Relaxed structures from a DFT study of 1,3-butadiene adsorbed on bare Cu(111)

They can include metastable forms and reference structures, such as a clean host or a free molecule. Learned potentials proposed many of the starting structures, and made any amorphous part.

A slab (C4Cu64H6), relaxed in r2SCAN+rVV10 with the first 32 atoms held:
74
Lattice="10.07 0 0 -5.035 8.7209 0 0 0 27" pbc="T T F"
Cu 0 1.454 5
Cu 2.518 1.454 5
Cu 5.035 1.454 5
Cu 7.553 1.454 5
Cu -1.259 3.634 5
Cu 1.259 3.634 5
Cu 3.776 3.634 5
Cu 6.294 3.634 5
Cu -2.518 5.814 5
Cu 0 5.814 5
Cu 2.518 5.814 5
Cu 5.035 5.814 5
Cu -3.776 7.994 5
Cu -1.259 7.994 5
Cu 1.259 7.994 5
Cu 3.776 7.994 5
Cu 1.259 0.727 7.056
Cu 3.776 0.727 7.056
Cu 6.294 0.727 7.056
Cu 8.811 0.727 7.056
Cu 0 2.907 7.056
Cu 2.518 2.907 7.056
Cu 5.035 2.907 7.056
Cu 7.553 2.907 7.056
Cu -1.259 5.087 7.056
Cu 1.259 5.087 7.056
Cu 3.776 5.087 7.056
Cu 6.294 5.087 7.056
Cu -2.518 7.267 7.056
Cu 0 7.267 7.056
Cu 2.518 7.267 7.056
Cu 5.035 7.267 7.056
Cu 2.479 0.018 9.08
Cu 4.997 0.021 9.085
Cu 7.524 0.02 9.098
Cu 10.037 0.022 9.095
Cu 1.226 2.218 9.112
Cu 3.74 2.2 9.079
Cu 6.261 2.203 9.096
Cu 8.783 2.203 9.1
Cu -0.014 4.371 9.126
Cu 4.999 4.386 9.087
Cu 7.523 4.383 9.093
Cu -1.296 6.563 9.081
Cu 1.246 6.555 9.119
Cu 3.729 6.556 9.116
Cu 6.256 6.563 9.089
Cu 2.46 4.395 9.176
Cu 2.496 1.445 11.09
Cu -0.055 1.468 11.123
Cu 4.998 1.478 11.131
Cu 7.503 1.487 11.128
Cu 3.777 3.623 11.083
Cu -1.327 3.66 11.121
Cu 6.257 3.661 11.132
Cu -2.562 5.845 11.128
Cu 5.016 5.841 11.111
Cu -0.076 5.874 11.079
Cu -3.814 8.021 11.119
Cu -1.308 8.023 11.126
Cu 3.741 8.045 11.122
Cu 1.195 8.065 11.098
Cu 1.193 3.611 11.28
Cu 2.501 5.899 11.267
C 1.889 4.058 13.321
C 1.906 5.496 13.321
C 3.074 6.259 13.334
C 0.727 3.29 13.367
H 2.853 3.557 13.418
H 0.948 6.001 13.447
H 4.029 5.774 13.509
H 0.791 2.238 13.616
H -0.228 3.771 13.558
H 3.022 7.312 13.582

A slab (C4Cu64H6), relaxed in r2SCAN+rVV10 with the first 32 atoms held:
74
Lattice="10.07 0 0 -5.035 8.7209 0 0 0 27" pbc="T T F"
Cu 0 1.454 5
Cu 2.518 1.454 5
Cu 5.035 1.454 5
Cu 7.553 1.454 5
Cu -1.259 3.634 5
Cu 1.259 3.634 5
Cu 3.776 3.634 5
Cu 6.294 3.634 5
Cu -2.518 5.814 5
Cu 0 5.814 5
Cu 2.518 5.814 5
Cu 5.035 5.814 5
Cu -3.776 7.994 5
Cu -1.259 7.994 5
Cu 1.259 7.994 5
Cu 3.776 7.994 5
Cu 1.259 0.727 7.056
Cu 3.776 0.727 7.056
Cu 6.294 0.727 7.056
Cu 8.811 0.727 7.056
Cu 0 2.907 7.056
Cu 2.518 2.907 7.056
Cu 5.035 2.907 7.056
Cu 7.553 2.907 7.056
Cu -1.259 5.087 7.056
Cu 1.259 5.087 7.056
Cu 3.776 5.087 7.056
Cu 6.294 5.087 7.056
Cu -2.518 7.267 7.056
Cu 0 7.267 7.056
Cu 2.518 7.267 7.056
Cu 5.035 7.267 7.056
Cu 2.463 0.009 9.12
Cu 5.005 0.027 9.077
Cu 7.516 0.025 9.078
Cu 10.051 0.006 9.117
Cu 1.225 2.197 9.092
Cu 3.736 2.195 9.096
Cu 6.259 2.203 9.081
Cu 8.774 2.197 9.08
Cu -0.034 4.383 9.092
Cu 2.486 4.383 9.096
Cu 5.001 4.382 9.086
Cu 7.513 4.403 9.115
Cu -1.31 6.551 9.112
Cu 1.217 6.563 9.098
Cu 3.748 6.561 9.087
Cu -3.791 6.575 9.17
Cu -0.064 1.503 11.11
Cu 2.471 1.487 11.123
Cu 4.992 1.487 11.124
Cu 7.498 1.482 11.122
Cu -1.294 3.628 11.099
Cu 6.234 3.637 11.097
Cu 1.219 3.659 11.124
Cu 3.721 3.652 11.127
Cu -0.032 5.836 11.131
Cu 2.463 5.837 11.127
Cu 4.96 5.819 11.103
Cu -1.258 8.048 11.062
Cu 1.218 8.028 11.12
Cu 3.685 8.021 11.09
Cu -2.52 5.817 11.274
Cu -3.857 8.066 11.282
C -3.152 6.043 13.342
C -1.753 6.074 13.287
C -4.009 7.204 13.348
C -3.58 8.535 13.341
H -1.224 7.011 13.43
H 2.497 0.056 13.523
H 6.43 5.093 13.544
H 5.003 7.008 13.509
H 0.746 0.587 13.61
H -1.201 5.186 13.57

A slab (C4Cu64H6), relaxed in rev-vdW-DF2 with the first 32 atoms held:
74
Lattice="10.204 0 0 -5.102 8.8369 0 0 0 27.3591" pbc="T T F"
Cu 0 1.473 5.066
Cu 2.551 1.473 5.066
Cu 5.102 1.473 5.066
Cu 7.653 1.473 5.066
Cu -1.276 3.682 5.066
Cu 1.276 3.682 5.066
Cu 3.826 3.682 5.066
Cu 6.378 3.682 5.066
Cu -2.551 5.891 5.066
Cu 0 5.891 5.066
Cu 2.551 5.891 5.066
Cu 5.102 5.891 5.066
Cu -3.826 8.1 5.066
Cu -1.276 8.1 5.066
Cu 1.276 8.1 5.066
Cu 3.826 8.1 5.066
Cu 1.276 0.737 7.15
Cu 3.826 0.737 7.15
Cu 6.378 0.737 7.15
Cu 8.928 0.737 7.15
Cu 0 2.946 7.15
Cu 2.551 2.946 7.15
Cu 5.102 2.946 7.15
Cu 7.653 2.946 7.15
Cu -1.276 5.155 7.15
Cu 1.276 5.155 7.15
Cu 3.826 5.155 7.15
Cu 6.378 5.155 7.15
Cu -2.551 7.364 7.15
Cu 0 7.364 7.15
Cu 2.552 7.364 7.15
Cu 5.102 7.364 7.15
Cu 2.513 0.015 9.199
Cu 5.064 0.018 9.203
Cu 7.624 0.017 9.214
Cu 10.173 0.018 9.208
Cu 1.243 2.246 9.232
Cu 3.791 2.226 9.196
Cu 6.344 2.23 9.215
Cu 8.899 2.228 9.215
Cu -0.012 4.425 9.244
Cu 5.066 4.44 9.202
Cu 7.623 4.439 9.21
Cu -1.314 6.648 9.198
Cu 1.264 6.638 9.24
Cu 3.777 6.637 9.236
Cu 6.34 6.647 9.205
Cu 2.49 4.452 9.302
Cu 2.531 1.459 11.236
Cu 3.829 3.668 11.225
Cu -0.076 5.944 11.22
Cu 1.215 8.166 11.245
Cu -0.056 1.478 11.261
Cu 5.065 1.492 11.28
Cu 7.605 1.501 11.276
Cu -1.345 3.701 11.261
Cu 6.341 3.705 11.28
Cu -2.596 5.916 11.275
Cu 5.083 5.912 11.252
Cu -3.864 8.12 11.268
Cu -1.323 8.123 11.274
Cu 3.791 8.145 11.26
Cu 1.206 3.649 11.433
Cu 2.533 5.97 11.431
C 1.875 4.09 13.522
C 1.883 5.533 13.521
C 0.716 3.316 13.562
H 2.847 3.589 13.618
H 0.912 6.034 13.622
C 3.043 6.305 13.558
H -0.254 3.792 13.729
H 4.013 5.828 13.724
H 0.78 2.253 13.791
H 2.982 7.369 13.786

A slab (C4Cu64H6), relaxed in vdW-DF2 with the first 32 atoms held:
74
Lattice="10.6168 0 0 -5.3084 9.1944 0 0 0 28.4661" pbc="T T F"
Cu 0 1.533 5.271
Cu 2.655 1.533 5.271
Cu 5.308 1.533 5.271
Cu 7.963 1.533 5.271
Cu -1.327 3.831 5.271
Cu 1.327 3.831 5.271
Cu 3.981 3.831 5.271
Cu 6.636 3.831 5.271
Cu -2.655 6.13 5.271
Cu 0 6.13 5.271
Cu 2.655 6.13 5.271
Cu 5.308 6.13 5.271
Cu -3.981 8.428 5.271
Cu -1.327 8.428 5.271
Cu 1.327 8.428 5.271
Cu 3.981 8.428 5.271
Cu 1.327 0.766 7.439
Cu 3.981 0.766 7.439
Cu 6.636 0.766 7.439
Cu 9.289 0.766 7.439
Cu 0 3.065 7.439
Cu 2.655 3.065 7.439
Cu 5.308 3.065 7.439
Cu 7.963 3.065 7.439
Cu -1.327 5.363 7.439
Cu 1.327 5.363 7.439
Cu 3.981 5.363 7.439
Cu 6.636 5.363 7.439
Cu -2.655 7.662 7.439
Cu 0 7.662 7.439
Cu 2.655 7.662 7.439
Cu 5.308 7.662 7.439
Cu 2.629 0.011 9.585
Cu 5.282 0.013 9.585
Cu 7.938 0.014 9.588
Cu 10.594 0.011 9.584
Cu 1.302 2.311 9.589
Cu 3.958 2.31 9.582
Cu 6.611 2.312 9.589
Cu 9.264 2.311 9.588
Cu -0.023 4.608 9.59
Cu 2.626 4.612 9.601
Cu 5.286 4.611 9.583
Cu 7.937 4.611 9.585
Cu -1.355 6.911 9.582
Cu 1.306 6.909 9.591
Cu 3.955 6.908 9.592
Cu 6.611 6.909 9.586
Cu -0.029 1.538 11.736
Cu 2.634 1.538 11.734
Cu 5.283 1.545 11.746
Cu 7.935 1.547 11.746
Cu -1.361 3.844 11.735
Cu 1.294 3.832 11.748
Cu 3.963 3.838 11.725
Cu 6.61 3.845 11.746
Cu -2.681 6.143 11.745
Cu -0.035 6.149 11.721
Cu 5.288 6.141 11.737
Cu -4.006 8.44 11.745
Cu -1.353 8.441 11.744
Cu 1.298 8.45 11.735
Cu 3.958 8.446 11.738
Cu 2.632 6.152 11.758
H 0.676 2.389 15.039
C 0.659 3.47 15.037
H -0.317 3.943 15.03
H 3.944 5.906 15.046
H 0.874 6.163 15.048
C 2.968 6.379 15.039
H 2.951 7.461 15.034
H 2.753 3.686 15.067
C 1.794 4.197 15.059
C 1.834 5.652 15.055

The free adsorbate (C4H6), relaxed in rev-vdW-DF2:
10
C4H6
C -1.689 0.141 0.74
C -0.66 0.279 -0.111
C 0.66 -0.28 0.11
C 1.689 -0.141 -0.74
H -1.582 -0.418 1.671
H -2.665 0.579 0.534
H -0.799 0.846 -1.037
H 0.799 -0.847 1.037
H 1.582 0.419 -1.671
H 2.665 -0.578 -0.533

The free adsorbate (C4H6), relaxed in vdW-DF2:
10
C4H6
C -1.694 0.142 0.741
C -0.664 0.28 -0.109
C 0.664 -0.28 0.109
C 1.694 -0.142 -0.741
H -1.591 -0.412 1.667
H -2.663 0.576 0.537
H -0.803 0.843 -1.029
H 0.803 -0.844 1.028
H 1.591 0.413 -1.667
H 2.663 -0.575 -0.537
